Relaxed structures: Imma SiB3(110) on Pmn21 Cu3PSe4(010)

2 cells of SiB3(110) on 2 of Cu3PSe4(010), with [001] along [001]; the film is strained by +2.5% and +1.4% in the plane and −0.7% along its normal. The learned potential PET-MAD placed the film on the substrate, for up to three pairs of terminations. DFT then relaxed up to 6 Å on each side of the interface, with the rest of the substrate held and the rest of the film rigid, and the same atoms of each slab alone.

The interface (168 B, 48 Cu, 16 P, 64 Se and 56 Si atoms), relaxed in r2SCAN+rVV10:
352
Lattice="6.3565 0 0 0 15.2758 0 0 0 64" pbc="T T F"
Se 5.695 2.011 7.284
Se 5.686 5.642 7.292
Se 5.695 9.649 7.284
Se 5.686 13.28 7.292
Cu 3.594 1.846 8.213
Se 2.315 3.816 8.184
Cu 3.582 5.785 8.213
Cu 3.594 9.484 8.213
Se 2.315 11.454 8.184
Cu 3.582 13.423 8.213
P 0.046 3.826 8.42
P 0.046 11.464 8.42
Cu 6.117 0.007 8.577
Cu 6.117 7.645 8.577
Se 2.298 -0.001 8.778
Se 2.298 7.637 8.778
Cu 3.202 3.82 10.437
Cu 3.202 11.457 10.437
Se 5.607 3.821 10.557
Se 5.607 11.459 10.557
P 3.193 0.001 10.836
P 3.193 7.638 10.836
Se 5.462 -0.001 10.871
Se 5.462 7.637 10.871
Cu 0.087 1.963 11.766
Cu 0.087 5.675 11.77
Cu 0.087 9.601 11.766
Cu 0.087 13.313 11.77
Se 2.456 1.857 11.858
Se 2.456 5.781 11.858
Se 2.456 9.495 11.858
Se 2.456 13.419 11.858
Se 5.634 1.962 14.017
Se 5.634 5.676 14.017
Se 5.634 9.6 14.017
Se 5.634 13.314 14.017
Cu 3.27 1.874 14.116
Cu 3.27 5.764 14.116
Cu 3.27 9.512 14.116
Cu 3.27 13.402 14.116
P 0.021 3.819 15.107
Se 2.288 3.819 15.062
P 0.021 11.457 15.107
Se 2.288 11.457 15.062
Cu 0.001 0 15.241
Cu 0.001 7.638 15.241
Se 2.4 0 15.299
Se 2.4 7.638 15.299
Se 5.578 3.819 17.215
Se 5.578 11.457 17.215
Cu 3.18 3.819 17.273
Cu 3.18 11.457 17.273
P 3.2 0 17.407
P 3.2 7.638 17.407
Se 5.466 0 17.453
Se 5.466 7.638 17.453
Cu 0.092 1.945 18.398
Cu 0.092 5.693 18.398
Cu 0.092 9.583 18.398
Cu 0.092 13.331 18.398
Se 2.456 1.857 18.497
Se 2.456 5.781 18.497
Se 2.456 9.495 18.497
Se 2.456 13.419 18.497
Se 5.634 1.962 20.656
Se 5.634 5.676 20.656
Se 5.634 9.6 20.656
Se 5.634 13.314 20.656
Cu 3.27 1.874 20.755
Cu 3.27 5.764 20.755
Cu 3.27 9.512 20.755
Cu 3.27 13.402 20.755
P 0.021 3.819 21.746
Se 2.288 3.819 21.701
P 0.021 11.457 21.746
Se 2.288 11.457 21.701
Cu 0.001 0 21.88
Se 2.4 0 21.938
Cu 0.001 7.638 21.88
Se 2.4 7.638 21.938
Cu 3.18 3.819 23.912
Se 5.578 3.819 23.854
Cu 3.18 11.457 23.912
Se 5.578 11.457 23.854
P 3.2 0 24.046
P 3.2 7.638 24.046
Se 5.466 0 24.092
Se 5.466 7.638 24.092
Cu 0.092 1.945 25.037
Cu 0.092 5.693 25.037
Cu 0.092 9.583 25.037
Cu 0.092 13.331 25.037
Se 2.456 1.857 25.137
Se 2.456 5.781 25.137
Se 2.456 9.495 25.137
Se 2.456 13.419 25.137
Se 5.613 2.003 27.263
Se 5.623 5.667 27.262
Se 5.65 9.626 27.337
Cu 3.329 13.284 27.334
Se 5.672 13.298 27.276
Cu 3.247 2.052 27.391
Cu 3.255 5.575 27.383
Cu 3.286 9.595 27.378
Cu 0.226 7.622 28.15
Se 2.428 15.241 28.34
Cu 0.046 0.038 28.379
P 0.07 3.836 28.38
Se 2.554 7.605 28.45
P 0.064 11.481 28.452
Se 2.354 11.467 28.462
Se 2.292 3.817 28.64
Se 5.351 4.152 30.446
P 3.152 15.172 30.419
Se 5.666 11.47 30.549
Se 5.407 15.193 30.54
P 2.854 7.4 30.678
Cu 3.318 11.018 30.681
Se 4.954 8.122 31.064
Se 1.723 9.339 31.336
Cu 5.769 2.051 31.392
Se 1.873 1.635 31.542
Se 2.724 13.235 31.634
Cu 0.112 13.382 31.7
Cu 0.18 5.341 32.027
Cu 3.794 3.088 32.324
Se 2.451 5.005 32.679
B 4.758 7.789 33.096
B 1.669 0.49 33.202
Cu 3.178 10.765 33.277
B 2.448 14.216 33.441
B 0.7 14.29 33.419
B 5.624 6.311 33.514
Si 4.856 1.454 33.609
B 3.84 6.343 33.606
Si 1.589 8.907 33.66
B 6.203 7.921 34.125
B 3.151 0.407 34.176
B 0.198 0.527 34.16
B 3.317 7.97 34.152
Si 5.179 11.03 34.511
B 4.781 8.923 34.585
B 1.557 13.253 34.622
B 1.683 1.409 34.686
Si 2.209 3.436 34.675
Si 1.242 11.173 34.732
B 4.771 5.514 34.846
Si 4.504 3.517 34.863
B 3.048 14.131 35.11
B 0.151 14.244 35.095
B 6.197 6.463 35.205
B 3.337 6.529 35.262
Si 4.784 13.226 35.56
Si 1.586 5.659 35.813
B 2.643 0.428 35.886
B 0.644 0.503 35.878
B 3.804 8.12 35.867
B 5.78 8.078 35.865
B 1.599 14.245 36.175
B 4.785 6.636 36.285
B 4.779 2.636 36.625
B 1.561 10.347 36.578
B 3.83 1.129 36.947
B 5.795 1.185 36.931
B 0.629 8.809 36.909
B 2.59 8.859 36.886
Si 4.788 11.234 37.036
Si 1.598 3.65 37.187
B 6.202 2.775 37.634
B 3.016 10.436 37.599
B 3.355 2.697 37.672
B 0.164 10.354 37.67
Si 4.383 5.712 38.045
Si 1.186 13.348 37.976
B 4.767 3.681 38.136
B 1.642 7.946 38.135
B 1.583 11.329 38.13
B 4.829 0.27 38.165
Si 5.208 13.52 38.23
Si 2.055 5.93 38.277
B 6.24 1.261 38.636
B 3.06 8.914 38.603
B 3.39 1.193 38.669
B 0.212 8.831 38.669
Si 1.635 0.383 39.217
Si 4.813 8.021 39.217
B 5.777 2.831 39.343
B 2.599 10.469 39.343
B 3.812 2.78 39.374
B 0.634 10.418 39.374
B 4.822 1.318 39.699
B 1.643 8.956 39.699
B 1.642 5 40.038
B 4.82 12.638 40.038
B 0.635 3.536 40.363
B 2.597 3.487 40.389
B 5.775 11.125 40.389
B 3.814 11.174 40.363
Si 4.811 5.938 40.514
Si 1.632 13.576 40.514
B 3.064 5.047 41.112
B 0.21 5.124 41.066
B 6.242 12.684 41.112
B 3.388 12.762 41.066
Si 5.221 0.416 41.477
Si 2.043 8.053 41.477
B 1.591 2.635 41.608
B 1.647 6.026 41.579
B 4.769 10.273 41.608
B 4.825 13.664 41.579
Si 1.195 0.61 41.71
Si 4.373 8.248 41.71
B 3.025 3.541 42.118
B 0.173 3.616 42.073
B 6.203 11.179 42.118
B 3.351 11.254 42.073
Si 4.781 2.73 42.669
Si 1.603 10.368 42.669
B 2.603 5.126 42.825
B 0.638 5.174 42.797
B 3.816 12.812 42.797
B 5.782 12.764 42.825
B 1.595 3.662 43.149
B 4.773 11.3 43.149
B 4.771 7.346 43.488
B 1.593 14.984 43.488
B 3.818 5.833 43.843
B 5.779 5.883 43.813
B 0.64 13.471 43.843
B 2.601 13.521 43.813
Si 4.784 0.647 43.966
Si 1.605 8.285 43.966
B 6.205 7.471 44.515
B 3.027 15.109 44.515
B 3.35 7.394 44.565
B 0.172 15.032 44.565
Si 1.195 2.763 44.929
Si 4.374 10.401 44.929
B 1.588 0.734 45.03
B 4.766 8.372 45.03
B 4.825 4.983 45.062
B 1.647 12.621 45.062
Si 5.22 2.957 45.164
Si 2.042 10.595 45.164
B 6.243 5.965 45.523
B 3.064 13.603 45.523
B 3.39 5.887 45.573
B 0.212 13.524 45.573
Si 1.635 5.077 46.121
Si 4.813 12.715 46.121
B 5.777 7.524 46.247
B 2.599 15.162 46.247
B 3.812 7.473 46.278
B 0.634 15.111 46.278
B 4.822 6.011 46.603
B 1.643 13.649 46.603
B 4.82 2.055 46.942
B 1.642 9.693 46.942
B 5.775 0.543 47.293
B 3.814 0.591 47.267
B 0.635 8.229 47.267
B 2.597 8.181 47.293
Si 1.632 2.994 47.418
Si 4.811 10.631 47.418
B 6.242 2.102 48.016
B 3.388 2.179 47.97
B 3.064 9.74 48.016
B 0.21 9.817 47.97
Si 5.221 5.109 48.381
Si 2.043 12.747 48.381
B 4.825 3.081 48.483
B 1.591 7.328 48.512
B 1.647 10.719 48.483
B 4.769 14.966 48.512
Si 1.195 5.303 48.614
Si 4.373 12.941 48.614
B 6.203 0.596 49.022
B 3.351 0.672 48.977
B 3.025 8.234 49.022
B 0.173 8.31 48.977
Si 4.781 7.424 49.573
Si 1.603 15.061 49.573
B 3.816 2.229 49.701
B 5.782 2.181 49.729
B 2.603 9.819 49.729
B 0.638 9.867 49.701
B 4.773 0.717 50.053
B 1.595 8.355 50.053
B 1.593 4.402 50.392
B 4.771 12.04 50.392
B 0.64 2.889 50.747
B 2.601 2.939 50.717
B 3.818 10.526 50.747
B 5.779 10.576 50.717
Si 4.784 5.34 50.87
Si 1.605 12.978 50.87
B 3.027 4.526 51.419
B 6.205 12.164 51.419
B 0.172 4.449 51.469
B 3.35 12.087 51.469
Si 1.206 7.47 51.847
Si 4.385 15.108 51.847
B 1.593 5.441 51.935
B 4.771 13.079 51.935
B 1.652 2.023 51.959
B 4.831 9.661 51.959
Si 5.229 7.633 52.094
Si 2.051 15.271 52.094
B 3.065 3.013 52.403
B 6.243 10.651 52.403
B 0.219 2.932 52.47
B 3.397 10.569 52.47
Si 4.808 2.084 52.933
Si 1.629 9.722 52.933
B 2.617 4.572 53.138
B 5.795 12.21 53.138
B 0.644 4.522 53.171
B 3.822 12.16 53.171
B 1.661 3.049 53.489
B 4.84 10.687 53.489
B 4.848 6.747 53.91
B 1.669 14.385 53.91
B 5.808 5.223 54.22
B 3.823 5.266 54.191
B 0.645 12.904 54.191
B 2.63 12.861 54.22
Si 4.844 0.122 54.514
Si 1.665 7.76 54.514
B 3.38 6.853 54.937
B 0.202 14.491 54.937
B 6.312 6.788 54.974
B 3.134 14.426 54.974
Si 2.06 2.115 55.287
Si 4.371 2.28 55.306
Si 5.238 9.753 55.287
Si 1.192 9.918 55.306
B 1.667 0.134 55.443
B 4.803 4.261 55.403
B 4.846 7.772 55.443
B 1.625 11.899 55.403
B 3.311 5.26 55.914
B 0.133 12.897 55.914
B 6.285 5.189 55.95
B 3.107 12.827 55.95
Si 1.633 4.187 56.172
Si 4.812 11.825 56.172
B 4.013 6.72 56.543
B 0.835 14.358 56.543
B 5.629 6.682 56.551
B 2.45 14.319 56.551
B 4.79 5.311 56.78
B 1.612 12.949 56.78

The strained slab of Imma SiB3(110) alone (168 B and 56 Si atoms), relaxed in r2SCAN+rVV10:
224
Lattice="6.3565 0 0 0 15.2758 0 0 0 38.4" pbc="T T F"
B 1.633 0.402 7.456
B 4.812 8.039 7.456
B 3.986 6.683 7.682
B 5.578 6.654 7.707
B 0.808 14.321 7.682
B 2.399 14.292 7.707
Si 4.795 1.541 8.188
Si 1.617 9.178 8.188
B 0.15 0.529 8.306
B 3.329 8.167 8.306
B 3.096 0.471 8.368
B 6.275 8.108 8.368
B 1.611 1.476 8.844
Si 1.989 3.487 8.8
B 4.756 5.605 8.824
B 4.79 9.114 8.844
Si 5.167 11.125 8.8
B 1.578 13.242 8.824
Si 4.323 3.636 8.936
Si 1.145 11.274 8.936
B 6.213 6.525 9.33
B 3.282 6.582 9.27
B 0.104 14.22 9.27
B 3.035 14.163 9.33
Si 1.565 5.577 9.693
Si 4.743 13.214 9.693
B 0.628 0.499 10.033
B 3.806 8.137 10.033
B 2.554 0.46 10.075
B 5.733 8.098 10.074
B 4.742 6.632 10.352
B 1.563 14.27 10.352
B 4.741 2.66 10.732
B 1.563 10.298 10.732
B 3.788 1.152 11.104
B 5.766 1.198 11.067
B 0.61 8.79 11.104
B 2.588 8.836 11.067
Si 1.621 3.629 11.242
Si 4.799 11.267 11.242
B 3.341 2.714 11.835
B 6.199 2.791 11.752
B 0.163 10.352 11.835
B 3.021 10.429 11.752
Si 4.333 5.713 12.141
Si 1.154 13.351 12.141
B 4.816 0.275 12.305
B 4.762 3.696 12.278
B 1.637 7.913 12.305
B 1.584 11.334 12.278
Si 1.999 5.879 12.395
Si 5.177 13.517 12.395
B 3.393 1.202 12.824
B 6.235 1.274 12.773
B 0.214 8.839 12.824
B 3.057 8.912 12.773
Si 1.637 0.392 13.372
Si 4.815 8.03 13.372
B 3.814 2.788 13.529
B 5.78 2.84 13.498
B 0.636 10.426 13.529
B 2.601 10.477 13.498
B 4.824 1.326 13.854
B 1.646 8.964 13.854
B 1.644 5.008 14.193
B 4.822 12.646 14.193
B 0.637 3.544 14.518
B 2.599 3.495 14.544
B 5.778 11.133 14.544
B 3.816 11.182 14.518
Si 4.813 5.946 14.669
Si 1.635 13.584 14.669
B 0.212 5.132 15.221
B 3.39 12.77 15.221
B 3.066 5.055 15.267
B 6.244 12.693 15.267
Si 5.224 0.424 15.632
Si 2.045 8.062 15.632
B 1.649 6.034 15.734
B 4.827 13.672 15.734
B 1.593 2.643 15.763
B 4.771 10.281 15.763
Si 1.197 0.618 15.865
Si 4.375 8.256 15.865
B 0.175 3.624 16.228
B 3.353 11.262 16.228
B 3.027 3.549 16.273
B 6.205 11.187 16.273
Si 4.783 2.739 16.824
Si 1.605 10.376 16.824
B 2.605 5.134 16.98
B 0.64 5.182 16.952
B 3.819 12.82 16.952
B 5.784 12.772 16.98
B 1.597 3.67 17.304
B 4.776 11.308 17.304
B 4.773 7.355 17.643
B 1.595 14.993 17.643
B 3.82 5.841 17.998
B 5.782 5.891 17.968
B 0.642 13.479 17.998
B 2.603 13.529 17.968
Si 4.786 0.655 18.121
Si 1.608 8.293 18.121
B 3.352 7.402 18.72
B 6.207 7.479 18.67
B 0.174 15.04 18.72
B 3.029 15.117 18.67
Si 1.198 2.771 19.084
Si 4.376 10.409 19.084
B 1.59 0.743 19.185
B 4.828 4.992 19.217
B 4.768 8.38 19.185
B 1.649 12.629 19.217
Si 5.222 2.965 19.319
Si 2.044 10.603 19.319
B 3.393 5.895 19.728
B 6.245 5.974 19.678
B 0.214 13.533 19.728
B 3.066 13.612 19.678
Si 1.637 5.085 20.276
Si 4.815 12.723 20.276
B 3.814 7.482 20.433
B 5.78 7.533 20.402
B 0.636 15.12 20.433
B 2.601 15.171 20.402
B 4.824 6.02 20.758
B 1.646 13.658 20.758
B 4.822 2.063 21.097
B 1.644 9.701 21.097
B 3.816 0.599 21.422
B 5.778 0.551 21.448
B 0.637 8.237 21.422
B 2.599 8.189 21.448
Si 1.635 3.002 21.573
Si 4.813 10.64 21.573
B 3.39 2.188 22.125
B 0.212 9.826 22.125
B 6.244 2.11 22.171
B 3.066 9.748 22.171
Si 5.224 5.117 22.536
Si 2.045 12.755 22.536
B 4.827 3.089 22.638
B 1.649 10.727 22.638
B 1.593 7.337 22.667
B 4.771 14.975 22.667
Si 1.197 5.311 22.769
Si 4.375 12.949 22.769
B 3.353 0.68 23.132
B 0.175 8.318 23.132
B 6.205 0.604 23.177
B 3.027 8.242 23.177
Si 4.783 7.432 23.727
Si 1.605 15.07 23.727
B 3.819 2.238 23.856
B 5.784 2.19 23.884
B 2.605 9.828 23.884
B 0.64 9.876 23.856
B 4.776 0.726 24.208
B 1.597 8.363 24.208
B 1.595 4.41 24.547
B 4.773 12.048 24.547
B 0.642 2.897 24.902
B 2.603 2.947 24.872
B 3.82 10.535 24.902
B 5.782 10.585 24.872
Si 4.786 5.348 25.025
Si 1.608 12.986 25.025
B 0.174 4.457 25.624
B 3.029 4.534 25.573
B 3.352 12.095 25.624
B 6.207 12.172 25.573
Si 1.208 7.478 26.002
Si 4.387 15.116 26.002
B 1.655 2.031 26.114
B 1.595 5.449 26.09
B 4.833 9.669 26.114
B 4.773 13.087 26.09
Si 2.054 0.003 26.249
Si 5.232 7.641 26.249
B 0.221 2.94 26.625
B 3.067 3.021 26.558
B 3.399 10.578 26.625
B 6.246 10.659 26.558
Si 4.81 2.092 27.088
Si 1.632 9.73 27.088
B 0.646 4.53 27.326
B 2.619 4.581 27.293
B 3.824 12.168 27.326
B 5.797 12.218 27.293
B 1.664 3.057 27.644
B 4.842 10.695 27.644
B 4.85 6.755 28.065
B 1.671 14.393 28.065
B 3.825 5.274 28.346
B 0.647 12.912 28.346
B 5.81 5.231 28.375
B 2.632 12.869 28.375
Si 4.846 0.131 28.669
Si 1.668 7.769 28.669
B 6.314 6.796 29.129
B 3.382 6.862 29.092
B 3.136 14.434 29.129
B 0.204 14.499 29.092
Si 2.062 2.123 29.442
Si 5.24 9.761 29.442
Si 4.373 2.288 29.461
Si 1.195 9.926 29.461
B 1.669 0.142 29.597
B 4.805 4.269 29.558
B 4.848 7.78 29.597
B 1.627 11.907 29.558
B 6.287 5.198 30.105
B 3.313 5.268 30.069
B 3.109 12.836 30.105
B 0.135 12.906 30.069
Si 1.636 4.196 30.327
Si 4.814 11.833 30.327
B 4.015 6.728 30.698
B 5.631 6.69 30.706
B 2.453 14.328 30.706
B 0.837 14.366 30.698
B 4.792 5.319 30.935
B 1.614 12.957 30.935
